Relaxed surfaces of TiCuGe (P4/nmm)

Miller indices refer to the conventional cell with roughly a = 3.6 Å, c = 6.6 Å. A slab's termination, or an adsorbate's site, needn't be the most stable one. Unless it was free, the lattice is the bulk crystal's, which may come from another functional.

A (111) slab with H added as an adsorbate (6 Cu, 6 Ge, 1 H and 6 Ti atoms), relaxed in RPBE with the first 10 atoms held:
19
Lattice="5.2174 0 0 2.6087 7.1846 0 0 0 20.7429" pbc="T T F"
Ge 1.304 1.253 6.01
Ti 3.913 1.687 6.544
Cu 2.61 6.334 6.626
Cu 5.216 6.334 6.626
Ge 3.913 4.244 6.987
Ti 1.304 3.574 7.173
Ge 3.913 0.127 8.543
Ti 1.304 0.809 8.79
Cu 2.67 5.29 9.121
Cu 5.157 5.29 9.121
Ti 3.913 2.61 9.52
Ge 1.304 3.263 9.703
Ti 6.522 6.961 11.099
Ge 3.913 6.347 11.16
Ti 1.304 1.679 11.67
Cu 2.602 4.27 11.667
Cu 5.224 4.27 11.667
Ge 3.913 2.138 12.234
H 6.522 5.222 12.281

A (111) slab with H added as an adsorbate (6 Cu, 6 Ge, 1 H and 6 Ti atoms), relaxed in RPBE with the first 10 atoms held:
19
Lattice="5.2174 0 0 2.6087 7.1846 0 0 0 20.7429" pbc="T T F"
Ge 1.304 1.253 6.01
Ti 3.913 1.687 6.544
Cu 2.61 6.334 6.626
Cu 5.216 6.334 6.626
Ge 3.913 4.244 6.987
Ti 1.304 3.574 7.173
Ge 3.913 0.127 8.543
Ti 1.304 0.809 8.79
Cu 2.67 5.29 9.121
Cu 5.157 5.29 9.121
Ti 3.913 2.599 9.512
Ge 1.304 3.267 9.682
Ti 6.522 7.003 11.067
Ge 3.913 6.341 11.243
Ti 1.304 1.795 11.728
Cu 2.606 4.257 11.715
Cu 5.22 4.257 11.715
Ge 3.913 2.102 12.201
H 6.521 3.666 12.669

A (111) slab with N added as an adsorbate (6 Cu, 6 Ge, 1 N and 6 Ti atoms), relaxed in RPBE with the first 10 atoms held:
19
Lattice="5.2174 0 0 2.6087 7.1846 0 0 0 20.7429" pbc="T T F"
Ge 1.304 1.253 6.01
Ti 3.913 1.687 6.544
Cu 2.61 6.334 6.626
Cu 5.216 6.334 6.626
Ge 3.913 4.244 6.987
Ti 1.304 3.574 7.173
Ge 3.913 0.127 8.543
Ti 1.304 0.809 8.79
Cu 2.67 5.29 9.121
Cu 5.157 5.29 9.121
Ge 1.312 3.266 9.737
Ti 3.903 2.48 9.845
Ti 6.496 6.902 11.037
Ge 3.91 6.397 11.195
N 3.599 1.457 11.649
Cu 5.287 4.381 11.605
Cu 2.59 4.421 11.655
Ti 1.638 1.793 11.775
Ge 3.996 2.858 12.998

A (111) slab with N added as an adsorbate (6 Cu, 6 Ge, 1 N and 6 Ti atoms), relaxed in RPBE with the first 10 atoms held:
19
Lattice="5.2174 0 0 2.6087 7.1846 0 0 0 20.7429" pbc="T T F"
Ge 1.304 1.253 6.01
Ti 3.913 1.687 6.544
Cu 2.61 6.334 6.626
Cu 5.216 6.334 6.626
Ge 3.913 4.244 6.987
Ti 1.304 3.574 7.173
Ge 3.913 0.127 8.543
Ti 1.304 0.809 8.79
Cu 2.67 5.29 9.121
Cu 5.157 5.29 9.121
Ti 3.916 2.613 9.395
Ge 1.311 3.252 9.723
Ge 3.973 6.339 11.092
Ti 6.566 7.088 11.236
Cu 5.112 4.222 11.586
Cu 2.439 4.487 11.624
Ti 1.008 1.725 11.836
Ge 3.565 2.382 12.283
N 4.772 0.867 12.676

A (111) slab (6 Cu, 6 Ge and 6 Ti atoms), relaxed in RPBE with the first 10 atoms held:
18
Lattice="5.2174 0 0 2.6087 7.1846 0 0 0 20.7429" pbc="T T F"
Ge 1.304 1.253 6.01
Ti 3.913 1.687 6.544
Cu 2.61 6.334 6.626
Cu 5.216 6.334 6.626
Ge 3.913 4.244 6.987
Ti 1.304 3.574 7.173
Ge 3.913 0.127 8.543
Ti 1.304 0.809 8.79
Cu 2.67 5.29 9.121
Cu 5.157 5.29 9.121
Ti 3.912 2.588 9.456
Ge 1.303 3.267 9.703
Ti 6.523 7.002 11.069
Ge 3.913 6.336 11.261
Cu 2.606 4.245 11.622
Cu 5.214 4.244 11.621
Ti 1.296 1.706 11.705
Ge 3.907 2.138 12.227
